Relaxed structures: Fm-3m PbF2(110) on I-42d AgGaS2(101)

4 cells of PbF2(110) on 3 of AgGaS2(101), with [1-11] along [1-3-1]; the film is strained by +3.2% and +0.1% in the plane and −1.8% along its normal. The learned potential PET-MAD placed the film on the substrate, for up to three pairs of terminations. DFT then relaxed up to 6 Å on each side of the interface, with the rest of the substrate held and the rest of the film rigid, and the same atoms of each slab alone.

The interface (30 Ag, 72 F, 30 Ga, 36 Pb and 60 S atoms), relaxed in r2SCAN+rVV10:
228
Lattice="8.6019 5.9002 0 -8.6019 5.9002 0 0 0 56" pbc="T T F"
S -4.865 5.686 7.028
S 0.87 5.686 7.028
S 6.604 5.686 7.028
Ag -3.048 4.28 7.489
Ag 2.686 4.28 7.489
Ag -0.181 10.181 7.489
Ag -0.281 1.109 8.273
Ag -3.148 7.009 8.273
Ag 2.586 7.009 8.273
S -1.318 3.369 8.803
S 4.417 3.369 8.803
S 1.549 9.27 8.803
Ga -5.654 5.209 9.066
Ga 0.08 5.209 9.066
Ga 5.815 5.209 9.066
S -6.923 6.991 9.793
S -1.188 6.991 9.793
S 4.547 6.991 9.793
Ga -2.871 2.936 10.446
Ga 2.863 2.936 10.446
Ga -0.004 8.836 10.446
S -4.309 4.65 10.863
S 1.426 4.65 10.863
S -1.441 10.55 10.863
Ag 0.019 0.664 11.668
Ag -2.848 6.564 11.668
Ag 2.886 6.564 11.668
S -1.651 2.476 12.31
S -4.518 8.376 12.31
S 1.216 8.376 12.31
Ag -5.735 4.3 12.937
Ag 0 4.3 12.937
Ag 5.735 4.3 12.937
S -7.168 6.229 13.753
S -1.434 6.229 13.753
S 4.301 6.229 13.753
Ga -2.867 2.046 14.19
Ga 2.867 2.046 14.19
Ga 0 7.947 14.19
S -4.084 3.87 14.816
S 1.651 3.87 14.816
S -1.216 9.77 14.816
Ga -2.867 5.693 15.443
Ga 2.867 5.693 15.443
Ga 0 11.593 15.443
S -1.434 1.511 15.88
S -4.301 7.411 15.88
S 1.434 7.411 15.88
Ag 0 3.44 16.696
Ag -2.867 9.34 16.696
Ag 2.867 9.34 16.696
S -7.386 5.263 17.322
S -1.651 5.263 17.322
S 4.084 5.263 17.322
Ag -5.735 7.087 17.949
Ag 0 7.087 17.949
Ag 5.735 7.087 17.949
S -4.301 3.115 18.765
S 1.434 3.115 18.765
S -1.434 9.015 18.765
Ga -2.867 4.833 19.202
Ga 2.867 4.833 19.202
Ga 0 10.733 19.202
S -4.084 6.657 19.828
S 1.651 6.657 19.828
S 7.386 6.657 19.828
Ga 0 2.58 20.455
Ga -2.867 8.48 20.455
Ga 2.867 8.48 20.455
S -1.434 4.298 20.891
S 4.301 4.298 20.891
S 1.434 10.198 20.891
Ag -5.735 6.227 21.708
Ag 0 6.227 21.708
Ag 5.735 6.227 21.708
S 1.216 2.15 22.334
S -1.651 8.05 22.334
S 4.084 8.05 22.334
Ag -2.867 3.973 22.961
Ag 2.867 3.973 22.961
Ag 0 9.873 22.961
S -4.301 5.902 23.777
S 1.434 5.902 23.777
S 7.168 5.902 23.777
Ga 0 1.72 24.214
Ga -2.867 7.62 24.214
Ga 2.867 7.62 24.214
S -1.217 3.543 24.84
S 4.518 3.543 24.84
S 1.651 9.443 24.84
Ga -5.735 5.367 25.467
Ga 0 5.367 25.467
Ga 5.735 5.367 25.467
S 1.413 1.161 25.921
S -1.47 7.047 25.919
S 4.281 7.071 25.905
Ag -0.125 9.046 26.596
Ag -2.896 3.109 26.693
Ag 2.814 3.125 26.689
S 6.974 5.023 27.344
S -4.521 4.936 27.371
S 1.185 4.944 27.361
Ag 2.788 6.81 27.966
Ag 0.126 0.857 28.125
Ag -2.782 6.661 28.079
S -1.423 2.798 28.748
S -4.235 8.677 28.679
S 1.341 8.765 28.667
Ga -5.731 4.462 29.249
Ga 5.722 4.556 29.186
Ga -0.023 4.548 29.261
S 4.426 6.295 29.801
S -6.841 6.317 29.996
S -1.216 6.342 30.031
Ga -2.937 2.233 30.303
Ga 2.871 2.386 30.302
Ga -0.11 8.332 30.331
S 1.386 3.933 30.91
S -4.51 3.669 30.989
S -1.556 9.938 30.961
F -2.128 1.705 31.901
F 0.895 8.225 31.889
F -4.848 8.263 31.942
Pb -3.746 6.016 32.644
Pb -8.454 5.989 32.718
F -1.773 4.571 32.872
Pb 4.676 5.742 32.923
Pb 0.259 5.924 32.886
F -1.736 7.258 33.054
F -6.166 5.465 33.357
F 2.516 5.527 33.85
F 6.74 5.763 34.021
Pb 2.472 9.169 34.375
F 4.547 7.432 34.49
F 0.343 10.287 34.508
F 0.371 1.536 34.573
Pb -1.861 2.977 34.594
Pb 2.483 3.054 34.634
F -3.921 4.436 34.574
F -3.984 7.392 34.685
Pb -1.772 8.896 34.722
F 4.629 4.218 34.799
F 0.238 4.306 34.782
F 0.382 7.521 34.806
F -6.128 4.348 36.457
F -1.921 4.406 36.574
F 2.499 4.407 36.601
Pb -3.969 5.936 36.638
F -1.844 7.387 36.636
F -6.145 7.476 36.606
F -1.795 1.445 36.747
Pb -8.338 5.97 36.653
Pb 0.443 5.976 36.678
Pb 4.628 5.978 36.672
F 2.522 7.293 36.78
F -1.759 10.416 36.778
F 0.337 1.544 38.701
Pb -1.814 2.993 38.702
Pb 2.487 2.993 38.702
F -3.965 4.444 38.702
F 0.336 4.444 38.702
F 4.637 4.444 38.702
F -3.964 7.444 38.701
F 0.336 7.444 38.701
F 4.638 7.444 38.701
Pb -1.814 8.893 38.702
Pb 2.487 8.893 38.702
F 0.336 10.344 38.702
F -1.814 1.494 40.749
F -6.115 4.494 40.748
F -1.814 4.494 40.748
F 2.487 4.494 40.748
Pb -8.265 5.944 40.749
Pb -3.965 5.944 40.749
Pb 0.336 5.944 40.749
Pb 4.638 5.944 40.749
F -6.115 7.394 40.749
F -1.814 7.394 40.749
F 2.487 7.394 40.749
F -1.814 10.394 40.748
F 0.337 1.544 42.795
Pb -1.814 2.993 42.796
Pb 2.487 2.993 42.796
F -3.965 4.444 42.796
F 0.336 4.444 42.796
F 4.637 4.444 42.796
F -3.964 7.444 42.795
F 0.336 7.444 42.795
F 4.638 7.444 42.795
Pb -1.814 8.893 42.796
Pb 2.487 8.893 42.796
F 0.336 10.344 42.796
F -1.811 1.476 44.817
F -6.108 4.511 44.82
F -1.807 4.511 44.82
F 2.494 4.511 44.82
Pb -8.273 5.947 44.81
Pb -3.972 5.947 44.81
Pb 0.329 5.947 44.81
Pb 4.63 5.947 44.81
F -6.112 7.376 44.817
F -1.811 7.376 44.817
F 2.49 7.376 44.817
F -1.807 10.411 44.82
F 0.326 1.472 47.001
Pb -1.829 2.992 47.019
Pb 2.472 2.992 47.019
F -3.973 4.516 47.007
F 0.328 4.516 47.007
F 4.629 4.516 47.007
F -3.975 7.373 47.001
F 0.326 7.373 47.001
F 4.627 7.373 47.001
Pb -1.829 8.892 47.019
Pb 2.472 8.892 47.019
F 0.328 10.416 47.007
F -1.778 1.409 48.802
F -6.075 4.571 48.804
F -1.774 4.571 48.804
F 2.527 4.571 48.804
F -6.079 7.309 48.802
F -1.778 7.309 48.802
F 2.523 7.309 48.802
F -1.774 10.471 48.804
Pb -8.388 5.942 48.863
Pb -4.087 5.942 48.863
Pb 0.214 5.942 48.863
Pb 4.515 5.942 48.863

The strained slab of Fm-3m PbF2(110) alone (72 F and 36 Pb atoms), relaxed in r2SCAN+rVV10:
108
Lattice="8.6019 5.9002 0 -8.6019 5.9002 0 0 0 30.24" pbc="T T F"
Pb -8.397 5.959 7.039
Pb -4.1 5.957 7.046
Pb 0.202 5.957 7.04
Pb 4.502 5.964 7.037
F -1.786 1.424 7.104
F -6.084 4.591 7.098
F -1.786 4.589 7.103
F 2.513 4.59 7.094
F -6.086 7.324 7.109
F -1.788 7.33 7.092
F 2.51 7.327 7.107
F -1.781 10.485 7.094
F 0.314 1.494 8.881
Pb -1.838 3.01 8.874
Pb 2.465 3.01 8.872
F -3.993 4.527 8.885
F 0.313 4.529 8.878
F 4.608 4.531 8.883
F -3.992 7.389 8.883
F 0.306 7.391 8.881
F 4.614 7.393 8.879
Pb -1.844 8.911 8.873
Pb 2.457 8.91 8.872
F 0.304 10.43 8.883
F -1.819 1.488 11.064
F -6.125 4.532 11.058
F -1.821 4.536 11.071
F 2.473 4.528 11.066
Pb -8.279 5.959 11.076
Pb -3.983 5.958 11.078
Pb 0.32 5.964 11.077
Pb 4.621 5.962 11.076
F -6.124 7.392 11.075
F -1.826 7.389 11.069
F 2.478 7.386 11.068
F -1.824 10.433 11.066
F 0.327 1.563 13.077
Pb -1.824 3.013 13.077
Pb 2.477 3.013 13.077
F -3.975 4.463 13.077
F 0.326 4.463 13.077
F 4.627 4.463 13.077
F -3.974 7.463 13.077
F 0.326 7.463 13.077
F 4.628 7.463 13.077
Pb -1.824 8.913 13.077
Pb 2.477 8.913 13.077
F 0.326 10.363 13.077
F -1.824 1.513 15.124
F -6.125 4.513 15.124
F -1.824 4.513 15.124
F 2.477 4.513 15.124
Pb -8.275 5.963 15.124
Pb -3.974 5.963 15.124
Pb 0.327 5.963 15.124
Pb 4.628 5.963 15.124
F -6.125 7.413 15.124
F -1.824 7.413 15.124
F 2.477 7.413 15.124
F -1.824 10.413 15.124
F 0.327 1.563 17.171
Pb -1.824 3.013 17.171
Pb 2.477 3.013 17.171
F -3.975 4.463 17.171
F 0.326 4.463 17.171
F 4.627 4.463 17.171
F -3.974 7.463 17.171
F 0.326 7.463 17.171
F 4.628 7.463 17.171
Pb -1.824 8.913 17.171
Pb 2.477 8.913 17.171
F 0.326 10.363 17.171
F -1.821 1.495 19.192
F -6.118 4.53 19.195
F -1.817 4.53 19.195
F 2.484 4.53 19.195
Pb -8.283 5.967 19.186
Pb -3.982 5.967 19.186
Pb 0.319 5.967 19.186
Pb 4.62 5.967 19.186
F -6.122 7.395 19.192
F -1.821 7.395 19.192
F 2.48 7.395 19.192
F -1.817 10.431 19.195
F 0.316 1.492 21.376
Pb -1.839 3.011 21.394
Pb 2.462 3.011 21.394
F -3.983 4.536 21.382
F 0.318 4.536 21.382
F 4.619 4.536 21.382
F -3.985 7.392 21.376
F 0.316 7.392 21.376
F 4.617 7.392 21.376
Pb -1.839 8.911 21.394
Pb 2.462 8.911 21.394
F 0.318 10.436 21.382
F -1.788 1.428 23.177
F -6.085 4.59 23.18
F -1.784 4.59 23.18
F 2.517 4.59 23.18
Pb -8.398 5.962 23.238
Pb -4.097 5.962 23.238
Pb 0.204 5.962 23.238
Pb 4.505 5.962 23.238
F -6.089 7.329 23.177
F -1.788 7.329 23.177
F 2.513 7.329 23.177
F -1.784 10.49 23.18

The interface (30 Ag, 72 F, 30 Ga, 36 Pb and 60 S atoms), relaxed in r2SCAN+rVV10:
228
Lattice="8.6019 5.9002 0 -8.6019 5.9002 0 0 0 56" pbc="T T F"
S -1.351 3.413 6.948
S 4.384 3.413 6.948
S 1.516 9.313 6.948
S 1.589 1.16 7.744
S -1.278 7.06 7.744
S 4.456 7.06 7.744
Ga -6.075 5.062 7.959
Ga -0.341 5.062 7.959
Ga 5.394 5.062 7.959
Ga -2.862 2.864 8.514
Ga 2.873 2.864 8.514
Ga 0.006 8.764 8.514
S -4.18 4.713 9.074
S 1.555 4.713 9.074
S -1.312 10.613 9.074
Ag 0.126 0.816 9.783
Ag -2.741 6.716 9.783
Ag 2.994 6.716 9.783
S -1.677 2.475 10.453
S -4.544 8.375 10.453
S 1.191 8.375 10.453
Ag -5.741 4.291 11.046
Ag -0.007 4.291 11.046
Ag 5.728 4.291 11.046
S -7.168 6.229 11.901
S -1.434 6.229 11.901
S 4.301 6.229 11.901
Ga -2.867 2.046 12.337
Ga 2.867 2.046 12.337
Ga 0 7.947 12.337
S -4.084 3.87 12.964
S 1.651 3.87 12.964
S -1.216 9.77 12.964
Ga -2.867 5.693 13.59
Ga 2.867 5.693 13.59
Ga 0 11.593 13.59
S -1.434 1.511 14.027
S -4.301 7.411 14.027
S 1.434 7.411 14.027
Ag 0 3.44 14.843
Ag -2.867 9.34 14.843
Ag 2.867 9.34 14.843
S -7.386 5.263 15.47
S -1.651 5.263 15.47
S 4.084 5.263 15.47
Ag -5.735 7.087 16.096
Ag 0 7.087 16.096
Ag 5.735 7.087 16.096
S -4.301 3.115 16.913
S 1.434 3.115 16.913
S -1.434 9.015 16.913
Ga -2.867 4.833 17.349
Ga 2.867 4.833 17.349
Ga 0 10.733 17.349
S -4.084 6.657 17.976
S 1.651 6.657 17.976
S 7.386 6.657 17.976
Ga 0 2.58 18.602
Ga -2.867 8.48 18.602
Ga 2.867 8.48 18.602
S -1.434 4.298 19.039
S 4.301 4.298 19.039
S 1.434 10.198 19.039
Ag -5.735 6.227 19.855
Ag 0 6.227 19.855
Ag 5.735 6.227 19.855
S 1.216 2.15 20.482
S -1.651 8.05 20.482
S 4.084 8.05 20.482
Ag -2.867 3.973 21.108
Ag 2.867 3.973 21.108
Ag 0 9.873 21.108
S -4.301 5.902 21.924
S 1.434 5.902 21.924
S 7.168 5.902 21.924
Ga 0 1.72 22.361
Ga -2.867 7.62 22.361
Ga 2.867 7.62 22.361
S -1.217 3.543 22.988
S 4.518 3.543 22.988
S 1.651 9.443 22.988
Ga -5.735 5.367 23.614
Ga 0 5.367 23.614
Ga 5.735 5.367 23.614
S 1.434 1.184 24.051
S -1.434 7.085 24.051
S 4.301 7.085 24.051
Ag -2.867 3.113 24.867
Ag 2.867 3.113 24.867
Ag 0 9.014 24.867
S -4.518 4.937 25.494
S 1.216 4.937 25.494
S 6.951 4.937 25.494
Ag 0.019 0.841 26.139
Ag -2.844 6.732 26.133
Ag 2.949 6.691 26.17
S -1.445 2.766 26.942
S 1.474 8.637 26.917
S -4.27 8.693 26.911
Ga -5.717 4.455 27.377
Ga -0.018 4.476 27.362
Ga 5.755 4.497 27.378
S -6.889 6.322 27.975
S -1.206 6.319 28.014
S 4.586 6.335 28.072
Ga 2.932 2.263 28.633
Ga -2.764 2.27 28.747
Ga 0.104 8.099 28.668
S 1.452 3.971 29.015
S -1.258 9.946 28.963
S -4.241 4.019 29.067
Ag -0.236 0.432 29.479
Ag 2.6 6.179 29.527
Ag -3.155 6.295 29.554
Ag -2.828 8.999 30.459
S -1.913 1.782 30.743
S 0.886 7.581 30.686
S -4.852 7.759 30.665
Ag 2.94 8.796 30.707
Ag 0.279 2.81 30.902
F 1.355 3.952 32.599
Pb 3.512 5.246 32.61
F -4.473 3.079 32.674
F 5.638 3.898 32.662
F 1.096 1.077 32.755
Pb -5.274 5.488 32.782
Pb 7.746 5.489 32.902
Pb -0.559 5.655 32.856
F 1.156 10.177 32.905
F -2.939 6.109 33.218
F 1.704 6.367 33.651
F 5.082 6.318 33.885
F 3.428 4.081 34.527
F -0.75 4.198 34.578
F -5.257 7.093 34.609
F -0.806 7.11 34.62
F -0.841 1.094 34.696
Pb -3.22 2.609 34.669
Pb 1.265 2.552 34.668
Pb -3.03 8.382 34.713
F -5.251 4.346 34.788
Pb 1.354 8.541 34.821
F -0.969 9.97 34.757
F 3.451 7.783 35.669
F 5.514 4.027 36.727
F 1.237 1.1 36.788
F -3.065 4.099 36.804
F 1.234 4.13 36.816
Pb -0.845 5.526 36.819
Pb 3.451 5.609 36.779
Pb 7.685 5.572 36.818
F 5.649 6.933 36.848
F -3.003 7.006 36.777
F 1.151 6.986 36.83
F 1.304 9.995 36.813
Pb -5.171 5.559 36.854
F -0.886 1.163 38.833
Pb -3.036 2.612 38.834
Pb 1.265 2.612 38.834
F -5.187 4.063 38.834
F -0.886 4.063 38.834
F 3.415 4.063 38.834
F -5.187 7.063 38.833
F -0.886 7.063 38.833
F 3.415 7.063 38.833
Pb -3.036 8.513 38.834
Pb 1.265 8.513 38.834
F -0.886 9.963 38.834
F 1.264 1.113 40.88
F -3.036 4.113 40.88
F 1.265 4.113 40.88
F 5.566 4.113 40.88
Pb -5.187 5.562 40.881
Pb -0.886 5.563 40.881
Pb 3.415 5.562 40.881
Pb 7.716 5.562 40.881
F -3.037 7.013 40.88
F 1.264 7.013 40.88
F 5.565 7.013 40.88
F 1.265 10.013 40.88
F -0.886 1.163 42.927
Pb -3.036 2.612 42.928
Pb 1.265 2.612 42.928
F -5.187 4.063 42.928
F -0.886 4.063 42.928
F 3.415 4.063 42.928
F -5.187 7.063 42.927
F -0.886 7.063 42.927
F 3.415 7.063 42.927
Pb -3.036 8.513 42.928
Pb 1.265 8.513 42.928
F -0.886 9.963 42.928
F 1.267 1.095 44.948
Pb -5.194 5.566 44.942
Pb -0.893 5.566 44.942
Pb 3.408 5.566 44.942
Pb 7.709 5.566 44.942
F -3.034 6.995 44.948
F 1.267 6.995 44.948
F 5.568 6.995 44.948
F -3.029 4.13 44.952
F 1.272 4.13 44.952
F 5.573 4.13 44.952
F 1.272 10.03 44.952
F -0.896 1.091 47.133
F -5.195 4.135 47.139
F -0.894 4.135 47.139
F 3.407 4.135 47.139
F -5.197 6.992 47.133
F -0.896 6.992 47.133
F 3.405 6.992 47.133
F -0.894 10.036 47.139
Pb -3.052 2.611 47.151
Pb 1.249 2.611 47.151
Pb -3.052 8.511 47.151
Pb 1.249 8.511 47.151
F 1.3 1.028 48.934
F -2.997 4.189 48.936
F 1.304 4.189 48.936
F 5.605 4.189 48.936
F -3.001 6.928 48.934
F 1.3 6.928 48.934
F 5.601 6.928 48.934
F 1.304 10.09 48.936
Pb -5.309 5.561 48.994
Pb -1.009 5.561 48.994
Pb 3.292 5.561 48.994
Pb 7.593 5.561 48.994
